Relaxed structures: P63/mmc InGaO3(0001) on P63/mmc GaSe(0001)

4 cells of InGaO3(0001) on 3 of GaSe(0001), with [2-1-10] along [1-100]; the film is strained by −2.0% and −2.0% in the plane and +1.9% along its normal. The learned potential PET-MAD placed the film on the substrate, for up to three pairs of terminations. DFT then relaxed up to 6 Å on each side of the interface, with the rest of the substrate held and the rest of the film rigid, and the same atoms of each slab alone.

The strained slab of P63/mmc InGaO3(0001) alone (12 Ga, 12 In and 36 O atoms), relaxed in r2SCAN+rVV10:
60
Lattice="0 6.5082 0 -5.6362 -3.2541 0 0 0 33.6" pbc="T T F"
O -1.663 1.228 7.075
O -1.663 4.482 7.076
Ga -1.735 -0.399 7.809
Ga -1.735 2.855 7.809
O -2.296 -0.399 9.545
O -2.296 2.855 9.545
O -5.242 -2.026 9.594
O -5.242 1.229 9.594
In -4.274 -0.398 10.579
In -4.274 2.856 10.579
In -1.386 1.228 10.779
In -1.386 4.482 10.779
O -3.296 1.229 11.721
O -3.296 4.483 11.721
O -0.469 2.856 11.807
O -0.469 6.11 11.807
O -4.226 -0.398 13.739
Ga -3.287 1.229 13.739
O -1.408 1.229 13.739
O -4.226 2.856 13.739
Ga -0.469 2.856 13.739
Ga -3.287 4.483 13.739
O -1.408 4.483 13.739
Ga -0.469 6.111 13.739
O -3.287 1.231 15.715
O -0.469 2.858 15.715
O -3.287 4.485 15.715
O -0.469 6.112 15.715
In -4.225 -0.396 16.803
In -1.407 1.231 16.803
In -4.225 2.858 16.803
In -1.407 4.485 16.803
O -5.165 -2.025 17.891
O -2.346 -0.398 17.891
O -5.165 1.229 17.891
O -2.346 2.856 17.891
Ga -5.165 -2.024 19.868
O -4.225 -0.397 19.868
Ga -2.346 -0.397 19.868
Ga -5.165 1.23 19.868
O -1.406 1.23 19.868
O -4.225 2.857 19.868
Ga -2.346 2.857 19.868
O -1.406 4.484 19.868
O -5.167 -2.025 21.799
O -5.167 1.229 21.799
O -2.346 -0.398 21.884
O -2.346 2.856 21.884
In -4.254 -0.398 22.832
In -4.254 2.856 22.832
In -1.364 1.229 23.022
In -1.364 4.483 23.022
O -0.401 2.857 24.001
O -0.401 6.111 24.001
O -3.344 1.23 24.062
O -3.344 4.484 24.062
Ga -3.849 -2.021 25.817
Ga -3.849 1.233 25.817
O -3.933 -0.394 26.554
O -3.933 2.86 26.554
